Relaxed structures: Ta4CoP

One point defect at a time was put into Ta4CoP: P vacancy; Co-on-P antisite; Ta-on-Co antisite. The perfect cell has 24 atoms. Its lattice was held, and the atoms relaxed.

Ta4CoP (I422), relaxed in PBEsol:
{"group": "I422", "cell": {"a": 6.08, "c": 4.908}, "sites": [["Co", "2a", 0, 0, 0], ["P", "2b", 0, 0, 0.5], ["Ta", "8j", 0.1608, 0.3392, 0.75]]}

A neutral P vacancy in Ta4CoP (I422), 24-atom cell, relaxed in r2SCAN:
{"group": "I422", "cell": {"a": 8.644, "c": 9.86}, "sites": [["Co", "4c", 0, 0.5, 0], ["Co", "4e", 0, 0, 0.2557], ["P", "2b", 0, 0, 0.5], ["P", "4d", 0, 0.5, 0.25], ["Ta", "16k", 0.086, 0.2424, 0.8751], ["Ta", "16k", 0.0911, 0.2527, 0.3774]]}

A neutral P vacancy in Ta4CoP (I422), 24-atom cell, relaxed in PBEsol:
{"group": "I422", "cell": {"a": 8.599, "c": 9.816}, "sites": [["Co", "4c", 0, 0.5, 0], ["Co", "4e", 0, 0, 0.2552], ["P", "2b", 0, 0, 0.5], ["P", "4d", 0, 0.5, 0.25], ["Ta", "16k", 0.0862, 0.2421, 0.8756], ["Ta", "16k", 0.0914, 0.2525, 0.3772]]}

A neutral Co-on-P antisite in Ta4CoP (I422), 24-atom cell, relaxed in r2SCAN:
{"group": "I422", "cell": {"a": 8.644, "c": 9.86}, "sites": [["Co", "2a", 0, 0, 0], ["Co", "4c", 0, 0.5, 0], ["Co", "4e", 0, 0, 0.2482], ["P", "2b", 0, 0, 0.5], ["P", "4d", 0, 0.5, 0.25], ["Ta", "16k", 0.0882, 0.2497, 0.3746], ["Ta", "16k", 0.0899, 0.2485, 0.8761]]}

A neutral Co-on-P antisite in Ta4CoP (I422), 24-atom cell, relaxed in PBEsol:
{"group": "I422", "cell": {"a": 8.599, "c": 9.816}, "sites": [["Co", "2a", 0, 0, 0], ["Co", "4c", 0, 0.5, 0], ["Co", "4e", 0, 0, 0.2481], ["P", "2b", 0, 0, 0.5], ["P", "4d", 0, 0.5, 0.25], ["Ta", "16k", 0.0885, 0.2496, 0.3745], ["Ta", "16k", 0.0901, 0.249, 0.8762]]}

A neutral Ta-on-Co antisite in Ta4CoP (I422), 24-atom cell, relaxed in r2SCAN:
{"group": "I422", "cell": {"a": 8.644, "c": 9.86}, "sites": [["Co", "2b", 0, 0, 0.5], ["Co", "4d", 0, 0.5, 0.25], ["P", "4c", 0, 0.5, 0], ["P", "4e", 0, 0, 0.2617], ["Ta", "2a", 0, 0, 0], ["Ta", "16k", 0.0848, 0.2568, 0.1324], ["Ta", "16k", 0.0925, 0.2506, 0.6211]]}

A neutral Ta-on-Co antisite in Ta4CoP (I422), 24-atom cell, relaxed in PBEsol:
{"group": "I422", "cell": {"a": 8.599, "c": 9.816}, "sites": [["Co", "2b", 0, 0, 0.5], ["Co", "4d", 0, 0.5, 0.25], ["P", "4c", 0, 0.5, 0], ["P", "4e", 0, 0, 0.2622], ["Ta", "2a", 0, 0, 0], ["Ta", "16k", 0.0848, 0.2565, 0.1324], ["Ta", "16k", 0.093, 0.2507, 0.621]]}
